Relaxed surfaces of MgSO4 (Cmcm)

Miller indices refer to the conventional cell with roughly a = 5.2 Å, b = 7.8 Å, c = 6.4 Å. A slab's termination, or an adsorbate's site, needn't be the most stable one. Unless it was free, the lattice is the bulk crystal's, which may come from another functional.

A (011) slab (10 Mg, 40 O and 10 S atoms), relaxed in r2SCAN+rVV10:
60
Lattice="5.1772 0 0 0 10.129 0 0 0 26.3744" pbc="T T F"
O 0 4.574 7.001
O 1.204 1.799 7.2
O 3.973 1.799 7.2
O 0 9.834 7.253
S 0 1.132 7.704
Mg 2.589 2.844 8.151
S 0 4.903 8.391
Mg 0 8.271 8.392
O 0 6.369 8.638
O 1.228 4.337 9.08
O 3.949 4.337 9.08
O 0 1.173 9.182
O 2.589 6.868 9.741
O 1.378 8.932 9.705
O 3.799 8.932 9.705
O 2.589 1.712 9.792
S 2.589 8.235 10.241
Mg 2.589 5.045 10.563
Mg 0 0.06 10.778
S 2.589 1.921 11.225
O 2.589 3.328 11.594
O 2.589 8.362 11.684
O 1.381 1.252 11.815
O 3.796 1.252 11.815
O 1.216 5.858 12.064
O 3.961 5.858 12.064
O 0 3.781 12.193
O 0 8.86 12.302
S 0 5.174 12.617
Mg 0 2.023 13.187
Mg 2.589 7.088 13.187
S 0 9.001 13.757
O 0 5.315 14.072
O 0 0.265 14.181
O 1.216 8.318 14.311
O 3.961 8.318 14.311
O 1.381 2.794 14.559
O 3.796 2.794 14.559
O 2.589 5.813 14.691
O 2.589 0.718 14.78
S 2.589 2.126 15.149
Mg 0 3.986 15.597
Mg 2.589 9.13 15.811
S 2.589 5.94 16.134
O 2.589 2.334 16.583
O 2.589 7.307 16.634
O 1.378 5.243 16.669
O 3.799 5.243 16.669
O 0 2.873 17.193
O 1.228 9.839 17.295
O 3.949 9.839 17.295
O 0 7.806 17.736
Mg 0 5.904 17.982
S 0 9.272 17.983
Mg 2.589 1.203 18.223
S 0 2.914 18.671
O 0 4.341 19.121
O 1.204 2.248 19.175
O 3.973 2.248 19.175
O 0 9.601 19.373
